Relaxed structures from a DFT study of C2H6 adsorbed on Si-terminated tetragonal MoSi2(112)

They can include metastable forms and reference structures, such as a clean host or a free molecule. Learned potentials proposed many of the starting structures, and made any amorphous part.

A slab (C2H6Mo24Si60), relaxed in rev-vdW-DF2 with the first 48 atoms held:
92
Lattice="12.8556 0 0 -3.222 9.6417 0 0 0 25" pbc="T T F"
Si 3.178 3.18 6
Si 9.606 3.18 6
Si -0.039 6.394 6
Si 6.389 6.394 6
Si 3.172 9.608 6
Si 9.6 9.608 6
Si 5.609 2.397 6.673
Si 12.036 2.397 6.673
Si 2.392 5.611 6.673
Si 8.82 5.611 6.673
Si -0.825 8.825 6.673
Si 5.603 8.825 6.673
Mo 1.581 1.583 7.321
Mo 8.009 1.583 7.321
Mo 4.793 4.797 7.321
Mo 11.22 4.797 7.321
Mo 1.576 8.011 7.321
Mo 8.004 8.011 7.321
Si 3.982 0.769 7.968
Si 10.41 0.769 7.968
Si 0.765 3.983 7.968
Si 7.193 3.983 7.968
Si 3.977 7.197 7.968
Si 10.404 7.197 7.968
Si 3.196 3.199 8.641
Si 9.624 3.199 8.641
Si -0.02 6.413 8.641
Si 6.407 6.413 8.641
Si 3.191 9.627 8.641
Si 9.619 9.627 8.641
Mo 5.597 2.385 9.289
Mo 12.024 2.385 9.289
Mo 2.38 5.599 9.289
Mo 8.808 5.599 9.289
Mo -0.836 8.813 9.289
Mo 5.591 8.813 9.289
Si 1.57 1.571 9.937
Si 7.997 1.571 9.937
Si 4.781 4.785 9.937
Si 11.209 4.785 9.937
Si 1.564 7.999 9.937
Si 7.992 7.999 9.937
Si 4 0.787 10.609
Si 10.428 0.787 10.609
Si 0.784 4.001 10.609
Si 7.212 4.001 10.609
Si 3.995 7.215 10.609
Si 10.423 7.215 10.609
Mo 3.189 3.189 11.261
Mo 9.617 3.19 11.262
Mo -0.028 6.403 11.259
Mo 6.4 6.404 11.262
Mo 3.183 9.618 11.262
Mo 9.611 9.617 11.261
Si 2.393 5.618 11.849
Si 8.82 5.617 11.849
Si 5.609 2.403 11.851
Si 12.037 2.404 11.851
Si -0.824 8.831 11.852
Si 5.603 8.832 11.851
Si 1.591 1.572 12.731
Si 8.019 1.573 12.732
Si 4.801 4.786 12.732
Si 11.23 4.787 12.735
Si 1.585 8.001 12.732
Si 8.013 8.001 12.731
Mo 4.024 0.807 13.167
Mo 10.452 0.809 13.167
Mo 0.808 4.022 13.165
Mo 7.235 4.022 13.166
Mo -2.409 7.237 13.166
Mo 4.019 7.236 13.167
Si 3.221 3.155 13.859
Si 9.649 3.157 13.861
Si 0.006 6.372 13.851
Si 6.43 6.369 13.859
Si 3.215 9.583 13.859
Si 9.643 9.583 13.858
Si -0.616 2.313 14.328
Si 5.811 2.311 14.329
Si 2.59 5.527 14.326
Si 9.014 5.532 14.325
Si -0.628 8.742 14.333
Si 5.805 8.74 14.329
H -1.256 4.946 16.284
H 0.377 6.778 16.994
C -1.143 5.247 17.338
H 1.038 5.167 17.339
C 0.227 5.867 17.596
H -1.955 5.954 17.567
H -1.299 4.347 17.953
H 0.352 6.148 18.652

A slab (C2H6Mo24Si60), relaxed in rev-vdW-DF2 with the first 48 atoms held:
92
Lattice="12.8556 0 0 -3.222 9.6417 0 0 0 25" pbc="T T F"
Si 3.178 3.18 6
Si 9.606 3.18 6
Si -0.039 6.394 6
Si 6.389 6.394 6
Si 3.172 9.608 6
Si 9.6 9.608 6
Si 5.609 2.397 6.673
Si 12.036 2.397 6.673
Si 2.392 5.611 6.673
Si 8.82 5.611 6.673
Si -0.825 8.825 6.673
Si 5.603 8.825 6.673
Mo 1.581 1.583 7.321
Mo 8.009 1.583 7.321
Mo 4.793 4.797 7.321
Mo 11.22 4.797 7.321
Mo 1.576 8.011 7.321
Mo 8.004 8.011 7.321
Si 3.982 0.769 7.968
Si 10.41 0.769 7.968
Si 0.765 3.983 7.968
Si 7.193 3.983 7.968
Si 3.977 7.197 7.968
Si 10.404 7.197 7.968
Si 3.196 3.199 8.641
Si 9.624 3.199 8.641
Si -0.02 6.413 8.641
Si 6.407 6.413 8.641
Si 3.191 9.627 8.641
Si 9.619 9.627 8.641
Mo 5.597 2.385 9.289
Mo 12.024 2.385 9.289
Mo 2.38 5.599 9.289
Mo 8.808 5.599 9.289
Mo -0.836 8.813 9.289
Mo 5.591 8.813 9.289
Si 1.57 1.571 9.937
Si 7.997 1.571 9.937
Si 4.781 4.785 9.937
Si 11.209 4.785 9.937
Si 1.564 7.999 9.937
Si 7.992 7.999 9.937
Si 4 0.787 10.609
Si 10.428 0.787 10.609
Si 0.784 4.001 10.609
Si 7.212 4.001 10.609
Si 3.995 7.215 10.609
Si 10.423 7.215 10.609
Mo 3.189 3.189 11.26
Mo 9.616 3.19 11.262
Mo -0.028 6.404 11.262
Mo 6.4 6.404 11.262
Mo 3.184 9.617 11.261
Mo 9.611 9.617 11.262
Si 12.037 2.403 11.85
Si 2.392 5.618 11.849
Si -0.825 8.832 11.85
Si 5.61 2.403 11.852
Si 8.82 5.617 11.851
Si 5.603 8.832 11.851
Si 1.591 1.572 12.734
Si 8.018 1.572 12.733
Si 4.803 4.786 12.729
Si 11.23 4.786 12.73
Si 1.587 7.999 12.731
Si 8.014 8 12.732
Mo 4.026 0.808 13.166
Mo 10.452 0.809 13.167
Mo 0.808 4.022 13.165
Mo 7.235 4.022 13.167
Mo -2.409 7.236 13.167
Mo 4.019 7.236 13.167
Si 3.222 3.154 13.852
Si 9.647 3.155 13.859
Si 0.004 6.365 13.86
Si 6.432 6.368 13.859
Si 3.216 9.583 13.858
Si 9.645 9.584 13.86
Si -0.621 2.316 14.327
Si 5.809 2.311 14.333
Si 2.599 5.521 14.325
Si 9.023 5.525 14.329
Si -0.615 8.734 14.325
Si 5.809 8.737 14.328
H 1.848 1.735 16.271
H 3.664 3.342 17.05
H 2.057 4.076 17.238
C 2.052 1.896 17.341
C 2.704 3.255 17.584
H 2.701 1.073 17.676
H 1.095 1.809 17.877
H 2.906 3.421 18.652

A slab (C2H6Mo24Si60), relaxed in rev-vdW-DF2 with the first 48 atoms held:
92
Lattice="12.8556 0 0 -3.222 9.6417 0 0 0 25" pbc="T T F"
Si 3.178 3.18 6
Si 9.606 3.18 6
Si -0.039 6.394 6
Si 6.389 6.394 6
Si 3.172 9.608 6
Si 9.6 9.608 6
Si 5.609 2.397 6.673
Si 12.036 2.397 6.673
Si 2.392 5.611 6.673
Si 8.82 5.611 6.673
Si -0.825 8.825 6.673
Si 5.603 8.825 6.673
Mo 1.581 1.583 7.321
Mo 8.009 1.583 7.321
Mo 4.793 4.797 7.321
Mo 11.22 4.797 7.321
Mo 1.576 8.011 7.321
Mo 8.004 8.011 7.321
Si 3.982 0.769 7.968
Si 10.41 0.769 7.968
Si 0.765 3.983 7.968
Si 7.193 3.983 7.968
Si 3.977 7.197 7.968
Si 10.404 7.197 7.968
Si 3.196 3.199 8.641
Si 9.624 3.199 8.641
Si -0.02 6.413 8.641
Si 6.407 6.413 8.641
Si 3.191 9.627 8.641
Si 9.619 9.627 8.641
Mo 5.597 2.385 9.289
Mo 12.024 2.385 9.289
Mo 2.38 5.599 9.289
Mo 8.808 5.599 9.289
Mo -0.836 8.813 9.289
Mo 5.591 8.813 9.289
Si 1.57 1.571 9.937
Si 7.997 1.571 9.937
Si 4.781 4.785 9.937
Si 11.209 4.785 9.937
Si 1.564 7.999 9.937
Si 7.992 7.999 9.937
Si 4 0.787 10.609
Si 10.428 0.787 10.609
Si 0.784 4.001 10.609
Si 7.212 4.001 10.609
Si 3.995 7.215 10.609
Si 10.423 7.215 10.609
Mo 3.188 3.189 11.259
Mo 9.616 3.19 11.262
Mo -0.028 6.403 11.261
Mo 6.4 6.404 11.262
Mo 3.184 9.617 11.261
Mo 9.611 9.617 11.262
Si 5.609 2.404 11.849
Si 12.037 2.403 11.849
Si 2.393 5.617 11.852
Si 8.82 5.618 11.851
Si -0.825 8.832 11.85
Si 5.603 8.831 11.851
Si 1.591 1.572 12.735
Si 8.018 1.572 12.732
Si 4.801 4.787 12.732
Si 11.229 4.787 12.73
Si 1.586 7.999 12.731
Si 8.014 8.001 12.732
Mo 4.025 0.808 13.164
Mo 10.452 0.808 13.166
Mo 0.808 4.023 13.166
Mo 7.235 4.022 13.167
Mo -2.409 7.236 13.167
Mo 4.018 7.235 13.167
Si 3.222 3.156 13.852
Si 9.647 3.155 13.859
Si 0.004 6.368 13.859
Si 6.432 6.369 13.859
Si 3.215 9.582 13.859
Si 9.644 9.585 13.86
Si -0.626 2.318 14.324
Si 5.808 2.312 14.326
Si 2.591 5.525 14.333
Si 9.022 5.526 14.329
Si -0.618 8.737 14.327
Si 5.806 8.739 14.329
H 1.863 1.673 16.253
H 3.536 3.425 17.049
H 4.191 1.787 17.249
C 2.013 1.882 17.324
C 3.397 2.471 17.584
H 1.215 2.572 17.639
H 1.871 0.935 17.865
H 3.557 2.669 18.654

A slab (C2H6Mo24Si60), relaxed in rev-vdW-DF2 with the first 48 atoms held:
92
Lattice="12.8556 0 0 -3.222 9.6417 0 0 0 25" pbc="T T F"
Si 3.178 3.18 6
Si 9.606 3.18 6
Si -0.039 6.394 6
Si 6.389 6.394 6
Si 3.172 9.608 6
Si 9.6 9.608 6
Si 5.609 2.397 6.673
Si 12.036 2.397 6.673
Si 2.392 5.611 6.673
Si 8.82 5.611 6.673
Si -0.825 8.825 6.673
Si 5.603 8.825 6.673
Mo 1.581 1.583 7.321
Mo 8.009 1.583 7.321
Mo 4.793 4.797 7.321
Mo 11.22 4.797 7.321
Mo 1.576 8.011 7.321
Mo 8.004 8.011 7.321
Si 3.982 0.769 7.968
Si 10.41 0.769 7.968
Si 0.765 3.983 7.968
Si 7.193 3.983 7.968
Si 3.977 7.197 7.968
Si 10.404 7.197 7.968
Si 3.196 3.199 8.641
Si 9.624 3.199 8.641
Si -0.02 6.413 8.641
Si 6.407 6.413 8.641
Si 3.191 9.627 8.641
Si 9.619 9.627 8.641
Mo 5.597 2.385 9.289
Mo 12.024 2.385 9.289
Mo 2.38 5.599 9.289
Mo 8.808 5.599 9.289
Mo -0.836 8.813 9.289
Mo 5.591 8.813 9.289
Si 1.57 1.571 9.937
Si 7.997 1.571 9.937
Si 4.781 4.785 9.937
Si 11.209 4.785 9.937
Si 1.564 7.999 9.937
Si 7.992 7.999 9.937
Si 4 0.787 10.609
Si 10.428 0.787 10.609
Si 0.784 4.001 10.609
Si 7.212 4.001 10.609
Si 3.995 7.215 10.609
Si 10.423 7.215 10.609
Mo 3.188 3.19 11.262
Mo 9.617 3.189 11.26
Mo -0.028 6.404 11.262
Mo 6.4 6.404 11.262
Mo 3.183 9.617 11.262
Mo 9.611 9.617 11.261
Si 5.609 2.403 11.85
Si 8.82 5.618 11.849
Si 5.603 8.832 11.849
Si 12.038 2.403 11.852
Si 2.392 5.617 11.851
Si -0.824 8.832 11.851
Si 1.59 1.572 12.733
Si 8.019 1.572 12.734
Si 4.801 4.786 12.73
Si 11.231 4.786 12.729
Si 1.586 8 12.732
Si 8.014 7.999 12.731
Mo 4.024 0.809 13.167
Mo 10.453 0.808 13.166
Mo 0.807 4.022 13.167
Mo 7.236 4.022 13.165
Mo -2.409 7.236 13.167
Mo 4.019 7.236 13.167
Si 3.219 3.155 13.859
Si 9.649 3.154 13.854
Si 0.004 6.368 13.859
Si 6.431 6.365 13.86
Si 3.217 9.584 13.86
Si 9.644 9.583 13.858
Si -0.621 2.312 14.333
Si 5.807 2.316 14.326
Si 2.595 5.525 14.329
Si 9.026 5.521 14.324
Si -0.62 8.737 14.328
Si 5.814 8.732 14.324
H 8.255 1.674 16.255
H 9.904 3.415 17.105
H 8.244 4.047 17.166
C 8.371 1.875 17.332
C 8.917 3.279 17.578
H 9.043 1.104 17.736
H 7.384 1.74 17.801
H 9.037 3.484 18.652

A slab (C2H6Mo24Si60), relaxed in rev-vdW-DF2 with the first 48 atoms held:
92
Lattice="12.8556 0 0 -3.222 9.6417 0 0 0 25" pbc="T T F"
Si 3.178 3.18 6
Si 9.606 3.18 6
Si -0.039 6.394 6
Si 6.389 6.394 6
Si 3.172 9.608 6
Si 9.6 9.608 6
Si 5.609 2.397 6.673
Si 12.036 2.397 6.673
Si 2.392 5.611 6.673
Si 8.82 5.611 6.673
Si -0.825 8.825 6.673
Si 5.603 8.825 6.673
Mo 1.581 1.583 7.321
Mo 8.009 1.583 7.321
Mo 4.793 4.797 7.321
Mo 11.22 4.797 7.321
Mo 1.576 8.011 7.321
Mo 8.004 8.011 7.321
Si 3.982 0.769 7.968
Si 10.41 0.769 7.968
Si 0.765 3.983 7.968
Si 7.193 3.983 7.968
Si 3.977 7.197 7.968
Si 10.404 7.197 7.968
Si 3.196 3.199 8.641
Si 9.624 3.199 8.641
Si -0.02 6.413 8.641
Si 6.407 6.413 8.641
Si 3.191 9.627 8.641
Si 9.619 9.627 8.641
Mo 5.597 2.385 9.289
Mo 12.024 2.385 9.289
Mo 2.38 5.599 9.289
Mo 8.808 5.599 9.289
Mo -0.836 8.813 9.289
Mo 5.591 8.813 9.289
Si 1.57 1.571 9.937
Si 7.997 1.571 9.937
Si 4.781 4.785 9.937
Si 11.209 4.785 9.937
Si 1.564 7.999 9.937
Si 7.992 7.999 9.937
Si 4 0.787 10.609
Si 10.428 0.787 10.609
Si 0.784 4.001 10.609
Si 7.212 4.001 10.609
Si 3.995 7.215 10.609
Si 10.423 7.215 10.609
Mo 3.188 3.189 11.26
Mo 9.616 3.19 11.262
Mo -0.028 6.403 11.261
Mo 6.4 6.404 11.262
Mo 3.184 9.617 11.262
Mo 9.611 9.617 11.262
Si 5.609 2.404 11.849
Si 12.037 2.403 11.849
Si 2.393 5.617 11.852
Si 8.82 5.618 11.851
Si -0.825 8.832 11.85
Si 5.603 8.831 11.851
Si 1.591 1.572 12.735
Si 8.018 1.572 12.732
Si 4.801 4.787 12.732
Si 11.229 4.787 12.731
Si 1.585 7.999 12.731
Si 8.014 8.001 12.732
Mo 4.025 0.808 13.164
Mo 10.451 0.808 13.166
Mo 0.808 4.023 13.166
Mo 7.235 4.022 13.167
Mo -2.409 7.236 13.167
Mo 4.018 7.235 13.167
Si 3.222 3.156 13.853
Si 9.647 3.156 13.859
Si 0.004 6.368 13.858
Si 6.432 6.369 13.859
Si 3.215 9.582 13.859
Si 9.644 9.585 13.86
Si -0.627 2.319 14.325
Si 5.807 2.312 14.325
Si 2.59 5.526 14.334
Si 9.021 5.527 14.329
Si -0.62 8.739 14.328
Si 5.805 8.739 14.329
H 1.878 1.675 16.254
H 3.62 3.358 17.052
H 4.207 1.694 17.254
C 2.034 1.879 17.325
C 3.441 2.411 17.587
H 1.265 2.602 17.638
H 1.852 0.939 17.868
H 3.607 2.603 18.658
